Relaxed structures: amorphous In37Sn34Zn29 oxide

A learned potential made each cell by melting and quenching, and DFT then relaxed it at 0 K.

A cell of the glass, with its volume free (In14O58Sn13Zn11), relaxed in r2SCAN+rVV10:
96
Lattice="10.5877 0 0 0 10.5877 0 0 0 10.5877" pbc="T T T"
O 5.889 6.102 0.196
O 2.645 2.152 0.42
O 0.002 3.792 0.494
O 5.604 1.484 0.839
Zn 3.739 3.649 1.073
Sn 2.162 6.459 1.118
In 5.304 7.918 1.051
O 0.801 0.319 1.163
Zn 0.876 2.248 1.205
O 8.591 1.119 1.294
O 8.66 6.117 1.314
In 3.708 0.744 1.387
Sn 6.836 4.786 1.388
In 6.859 10.553 1.357
O 9.374 8.755 1.498
O 1.782 8.338 1.951
Sn 9.878 4.626 2.171
O 4.34 9.614 2.207
O 5.294 3.921 2.357
O 3.902 6.914 2.373
O 6.8 8.759 2.383
O 8.129 3.625 2.496
O 2.627 4.55 2.529
O 0.606 6.105 2.481
Sn 0.32 9.612 2.599
Sn 8.36 7.553 2.879
O 0.046 2.846 2.98
O 6.695 6.154 2.998
Sn 8.71 1.827 3.247
O 3.529 1.874 3.153
Sn 3.157 8.542 3.448
O 6.855 0.906 3.508
O 9.738 0.189 3.743
Zn 1.946 3.124 3.658
In 4.23 5.255 3.685
Zn 5.456 2.39 3.756
O 9.162 5.671 4.044
O 10.139 8.202 3.977
O 1.864 10.018 4.018
Sn 0.489 6.492 4.571
Zn 3.099 0.791 4.735
O 2.458 7.04 4.772
In 6.221 9.859 4.846
O 6.457 3.839 4.948
O 7.634 7.918 4.853
Sn 7.071 5.828 4.973
O 4.363 8.859 5.026
O 0.828 4.566 5.142
Zn 0.141 0.941 5.25
O 9.032 2.235 5.292
O 3.715 3.914 5.265
O 5.107 6.265 5.353
O 4.876 0.926 5.456
O 1.689 2.024 5.49
Zn 9.24 8.679 5.904
In 9.566 4.078 6.24
Sn 3.796 7.416 6.443
Sn 2.193 3.775 6.528
O 10.52 7.053 6.46
O 8.082 5.482 6.623
O 7.383 9.967 6.608
O 10.099 10.317 6.608
In 5.341 3.647 6.69
In 8.292 1.203 7.176
Zn 4.415 0.944 7.333
O 2.955 5.767 7.555
O 2.155 8.209 7.631
O 6.138 1.957 7.679
O 3.44 2.787 7.731
O 5.008 8.332 7.745
O 0.724 4.333 7.764
O 8.821 3.067 7.93
O 5.646 5.328 7.934
In 1.047 10.016 8.013
Sn 0.954 6.439 8.161
O 3.124 0.104 8.519
In 6.794 9.266 8.545
In 7.589 5.626 8.697
O 0.528 1.356 8.924
O 9.686 5.809 8.98
Zn 2.376 1.952 9.144
Zn 3.72 8.946 9.121
O 7.845 0.554 9.245
Zn 9.949 3.776 9.323
O 7.725 7.623 9.265
O 10.172 9.244 9.27
Sn 4.331 5.517 9.44
In 6.499 2.342 9.729
O 4.901 3.675 10.024
O 1.01 7.046 10.12
O 7.667 4.041 10.244
In 9.762 0.411 10.278
O 3.683 7.399 10.25
In 9.541 7.533 10.327
O 5.694 9.523 10.324
O 2.697 4.978 10.47

A cell of the glass, with its volume free (In14O58Sn13Zn11), relaxed in r2SCAN+rVV10:
96
Lattice="10.6816 0 0 0 10.6816 0 0 0 10.6816" pbc="T T T"
Sn 8.6 8.621 0.047
O 1.947 10.2 0.348
O 5.582 5.626 0.527
O 4.665 10.016 0.457
In 0.134 0.511 0.645
Zn 5.946 0.731 0.704
O 10.416 7.749 0.735
O 5.225 2.533 0.828
O 7.751 10.601 0.79
Sn 9.578 3.664 0.851
Zn 7.476 5.757 0.877
O 2.795 4.62 1.324
O 7.347 7.671 1.306
O 3.895 7.598 1.37
Sn 3.287 9.482 1.821
O 9.702 1.94 1.948
In 3.278 2.512 1.917
O 7.942 4.267 2.066
Sn 4.384 5.73 2.1
O 10.398 5.079 2.161
O 9.938 9.978 2.194
Zn 6.435 3.185 2.443
Sn 8.409 0.502 2.721
O 3.145 0.604 2.777
O 6.566 1.315 2.847
In 10.629 8.11 2.787
O 1.464 2.811 2.996
O 4.725 3.849 3.056
Zn 7.206 7.972 3.249
O 1.836 8.887 3.18
In 1.425 4.833 3.263
Zn 9.075 5.258 3.525
O 5.805 6.592 3.574
O 3.158 5.933 3.738
O 4.451 9.316 3.708
O 9.017 7.241 3.803
O 7.47 9.752 3.991
Zn 5.691 0.352 4.32
Zn 0.37 1.986 4.342
O 9.21 1.095 4.541
Sn 2.754 10.267 4.62
O 7.948 4.306 4.708
Zn 4.069 4.084 4.805
In 4.039 7.512 4.785
O 0.381 5.848 4.928
O 1.358 0.703 5.416
In 6.634 5.673 5.381
O 2.389 3.635 5.473
O 4.163 0.767 5.575
Zn 9.702 7.155 5.833
O 6.863 1.261 5.877
In 8.39 2.698 5.857
O 2.756 8.708 5.895
Sn 8.274 10.328 5.867
O 10.559 3.123 6.007
O 5.258 4.286 6.232
O 9.772 9.05 6.187
O 5.327 7.002 6.323
Sn 1.123 4.855 6.531
In 2.545 1.928 6.689
O 7.999 6.591 6.764
O 6.664 9.605 6.841
O 2.765 6.073 6.909
In 5.401 0.508 7.437
O 9.171 0.714 7.449
Sn 4.573 5.521 7.718
O 10.437 5.795 7.74
Zn 6.57 7.916 7.706
O 8.587 3.392 7.813
Zn 10.677 9.866 7.796
In 2.834 8.072 7.935
In 10.486 2.398 8.112
O 1.58 3.561 8.105
O 1.257 0.747 8.246
O 3.917 1.788 8.237
Sn 8.445 5.307 8.342
O 6.439 5.166 8.49
O 0.895 8.326 8.533
O 3.844 9.86 8.462
O 4.661 7.295 8.739
O 6.381 1.479 9.221
O 4.06 4.254 9.18
In 8.237 0.725 9.375
Sn 2.875 0.569 9.509
O 6.996 8.771 9.48
O 8.934 6.859 9.588
O 2.201 6.256 9.692
Sn 0.303 6.749 9.666
In 5.952 3.57 9.83
O 9.745 9.983 9.786
Sn 2.238 4.25 10.012
O 9.837 2.023 10.097
O 8.1 4.343 10.242
O 0.21 4.594 10.269
In 5.375 7.967 10.57
O 2.28 2.216 10.671

A cell of the glass, with its volume free (In14O58Sn13Zn11), relaxed in r2SCAN+rVV10:
96
Lattice="10.6794 0 0 0 10.6794 0 0 0 10.6794" pbc="T T T"
O 1.667 7.233 0.078
O 9.977 8.97 0.226
O 6.686 1.771 0.25
O 9.502 1.12 0.544
Sn 2.679 8.829 0.637
O 9.188 3.938 0.794
O 7.101 9.658 0.91
O 1.341 4.193 0.955
In 8.265 7.815 1.036
O 1.999 1.574 1.546
O 6.272 7.024 1.496
Zn 8.113 2.491 1.592
Zn 5.826 5.117 1.58
Sn 10.549 5.34 1.64
O 4.115 10.495 1.559
Zn 5.623 1.094 1.713
O 3.866 5.194 1.842
Sn 5.479 8.827 1.818
Sn 10.259 10.391 1.768
O 3.631 8.056 2.231
O 1.44 9.69 2.155
In 2.869 3.375 2.325
O 9.005 6.363 2.43
O 7.072 4.021 2.57
O 9.088 9.031 2.743
O 7.175 1.288 2.899
O 4.321 1.989 3.037
Sn 2.812 0.319 3.068
O 1.018 6.535 3.082
O 9.842 0.821 3.378
O 10.319 4.219 3.388
In 3.233 6.49 3.543
O 6.071 9.547 3.592
Zn 10.339 7.856 3.665
Sn 8.454 4.801 3.794
Zn 7.914 10.363 3.811
In 6.216 2.631 4.128
O 2.641 4.423 4.215
O 1.914 1.406 4.482
O 5.544 4.536 4.677
Zn 0.843 5.155 4.7
O 4.884 7.001 4.663
O 3.123 9.699 4.706
O 8.064 3.223 5.052
O 8.284 6.293 5.069
In 0.002 0.659 5.215
O 0.125 9.081 5.153
In 5.122 8.901 5.334
Sn 3.929 3.955 5.705
O 2.137 6.737 5.71
O 4.947 2.222 5.822
O 8.039 10.567 5.878
In 6.318 6.041 6.025
In 3.223 0.997 6.187
Sn 1.821 8.729 6.158
O 10.614 4.769 6.35
O 6.652 8.035 6.64
O 4.92 10.521 6.645
O 10.369 1.965 6.837
O 2.547 2.962 6.822
Zn 9.29 6.126 6.756
Zn 6.504 0.881 6.874
O 1.572 10.603 6.945
In 8.541 3.182 7.054
O 4.479 5.279 7.058
O 3.731 8.35 7.177
Sn 8.152 9.145 7.374
O 7.712 5.119 7.527
Sn 0.83 3.563 7.715
Sn 3 6.501 7.708
O 9.503 7.706 7.803
O 7.041 2.204 8.125
O 1.432 7.875 8.058
Zn 0.309 0.511 8.327
O 1.829 5.075 8.616
In 4.665 9.686 8.611
O 6.742 10.01 8.564
O 9.34 10.33 8.579
O 9.742 3.704 8.799
O 4.269 1.074 9.051
O 1.146 2.088 9.272
O 4.051 6.385 9.418
In 5.588 2.864 9.523
Sn 0.064 7.759 9.492
In 8.281 5.132 9.672
O 7.617 7.178 9.787
Zn 5.775 6.847 10.002
O 2.045 10.209 10.001
In 7.881 0.237 10.062
Sn 2.751 1.406 10.322
O 6.298 4.679 10.317
Zn 10.437 2.801 10.532
O 10.009 6.18 10.465
O 4.578 8.715 10.459
O 3.727 3.181 10.609
In 2.823 5.244 10.572

A cell of the glass, with its volume free (In14O58Sn13Zn11), relaxed in r2SCAN+rVV10:
96
Lattice="10.7989 0 0 0 10.7989 0 0 0 10.7989" pbc="T T T"
In 10.452 0.603 0.201
Sn 7.398 1.417 0.188
O 6.23 7.981 0.206
O 3.801 5.511 0.387
In 2.299 9.795 0.378
Zn 4.214 1.443 1.06
Sn 9.953 3.934 1.104
O 0.866 5.041 1.052
O 8.692 0.246 1.191
Sn 4.691 7.117 1.187
Sn 7.976 7.602 1.207
O 0.387 2.288 1.281
O 8.16 2.984 1.293
Sn 2.594 4.152 1.341
Zn 0.741 6.915 1.465
In 6.803 4.514 1.65
O 8.623 5.653 1.612
O 0.641 10.16 1.712
O 6.013 1.346 1.774
O 3.246 10.792 1.959
O 6.215 6.409 2.335
O 9.885 7.756 2.28
O 3.062 2.582 2.497
O 7.369 8.849 2.639
In 1.579 1.023 2.873
O 3.24 5.256 2.947
O 4.279 8.107 2.86
Zn 8.455 10.406 2.907
O 1.566 7.44 3.134
O 9.946 4.121 3.215
O 5.793 3.694 3.288
In 9.356 6.046 3.635
Sn 0.357 8.928 3.607
Zn 3.719 9.86 3.641
Sn 6.206 1.76 3.809
Zn 3.866 3.732 3.943
Zn 9.587 2.451 4.003
O 8.112 1.253 4.09
In 6.211 7.879 4.053
O 1.876 10.081 4.274
O 9.743 10.062 4.274
O 0.545 1.874 4.437
In 3.136 6.813 4.378
O 5.116 0.224 4.48
O 7.569 6.24 4.797
O 10.248 7.196 5.12
Zn 6.457 4.677 5.166
O 4.525 8.226 5.377
O 2.972 3.158 5.511
O 6.304 2.806 5.595
O 4.71 5.533 5.586
O 7.152 9.077 5.608
Zn 8.595 10.678 5.721
O 2.113 5.966 6.048
Sn 1.259 2.302 6.242
Zn 0.255 5.832 6.415
In 8.559 7.667 6.403
In 5.473 10.267 6.437
O 10.781 3.891 6.591
Sn 3.332 4.592 6.905
O 2.169 0.563 7.078
O 7.347 0.637 7.087
In 5.15 7.101 7.114
O 9.538 9.506 7.123
O 10.463 1.315 7.213
O 4.76 1.149 7.608
Sn 6.398 2.398 7.62
O 7.095 6.815 7.684
O 7.881 3.804 7.753
O 5.015 3.907 7.785
O 9.852 6.529 7.866
Sn 0.551 10.379 7.85
O 2.233 3.13 8.028
O 4.821 8.978 7.954
O 1.285 8.491 8.07
In 9.755 3.054 8.282
O 3.728 6.066 8.375
Zn 8.451 10.614 8.573
Sn 3.128 1.437 8.793
In 8.063 5.553 9.072
Zn 2.665 7.478 9.115
Sn 10.461 7.864 9.247
O 10.118 9.825 9.537
O 9.065 1.56 9.637
O 1.444 0.443 9.66
O 6.188 2.477 9.739
In 4.855 4.301 9.775
In 5.366 9.502 9.842
O 9.71 4.392 9.928
O 7.053 10.56 9.879
O 3.969 0.242 10.202
O 8.807 7.327 10.213
O 6.526 5.239 10.506
O 3.404 2.919 10.598
O 1.155 7.723 10.575
O 3.68 8.317 10.638

A cell of the glass, with its volume free (In14O58Sn13Zn11), relaxed in r2SCAN+rVV10:
96
Lattice="10.7146 0 0 0 10.7146 0 0 0 10.7146" pbc="T T T"
O 3.4 4.124 0.193
In 7.279 4.709 0.223
Sn 5.509 7.498 0.226
O 10.542 0.637 0.339
In 4.383 2.198 0.268
O 0.011 8.606 0.369
O 2.936 9.68 0.382
Sn 9.079 7.569 0.826
In 2.126 7.779 1.014
In 9.623 2.413 1.122
Sn 1.617 4.407 1.083
O 5.877 3.39 1.205
O 0.829 6.181 1.189
O 5.15 0.671 1.364
In 6.953 10.423 1.371
O 6.319 6.152 1.567
O 5.49 8.831 1.793
O 2.715 1.59 1.909
O 8.617 9.298 1.923
O 8.467 4.123 2.033
Zn 0.074 10.181 1.96
In 4.619 4.874 2.058
O 8.057 1.331 2.209
Sn 3.522 10.473 2.161
O 0.299 3.589 2.32
O 3.659 6.792 2.477
O 1.743 9.239 2.608
O 8.886 6.805 2.67
O 2.724 4.217 2.843
Zn 7.028 2.987 2.861
O 10.69 1.197 2.981
In 10.034 5.172 3.366
Zn 7.091 5.746 3.374
In 1.666 2.38 3.609
Zn 4.9 8.17 3.579
O 5.737 4.314 3.776
In 8.215 8.479 3.904
Sn 9.061 0.771 4.006
O 4.126 10.086 4.004
In 2.676 6.014 4.135
O 10.008 9.585 4.139
O 0.711 6.523 4.222
Zn 0.925 8.434 4.199
O 6.565 7.353 4.494
O 7.362 10.44 4.475
O 8.054 2.465 4.611
O 8.378 5.152 4.874
O 0.162 3.824 5.074
O 3.733 7.585 5.082
O 2.044 1.302 5.372
O 3.004 4.541 5.548
Zn 4.993 4.138 5.563
Zn 2.925 10.204 5.556
In 6.611 1.151 5.813
O 8.979 7.771 5.824
O 9.596 0.785 6.01
O 4.918 2.261 6.054
Sn 9.028 3.585 6.096
O 1.268 8.939 6.097
Sn 7.6 6.448 6.342
In 9.968 9.467 6.4
Zn 0.612 1.382 6.602
O 5.713 5.703 6.558
Sn 1.453 4.356 6.733
Sn 4.745 7.571 6.761
O 7.659 2.583 7.144
O 3.933 9.496 7.167
O 6.65 8.032 7.372
O 10.633 3.188 7.522
O 8.621 5.116 7.469
Zn 1.596 7.558 7.493
O 6.61 0.284 7.729
Zn 4.181 2.216 7.78
O 0.702 5.844 7.824
O 3.329 6.653 7.77
O 2.74 3.609 8.176
O 0.819 0.683 8.371
O 9.255 9.385 8.419
Sn 7.178 9.399 8.807
Sn 7.249 1.905 8.943
In 9.981 4.739 9.049
O 1.63 8.867 8.967
Sn 3.425 9.815 9.125
Zn 1.558 2.227 9.245
O 5.492 2.792 9.208
In 3.98 5.242 9.15
O 3.381 1.127 9.284
O 5.255 9.07 9.559
Sn 0.064 10.031 9.601
O 5.903 5.833 9.691
O 8.485 3.133 9.997
O 7.558 0.283 10.117
O 0.558 3.508 10.321
O 9.003 5.912 10.441
O 7.462 8.196 10.446
O 3.605 6.933 10.511
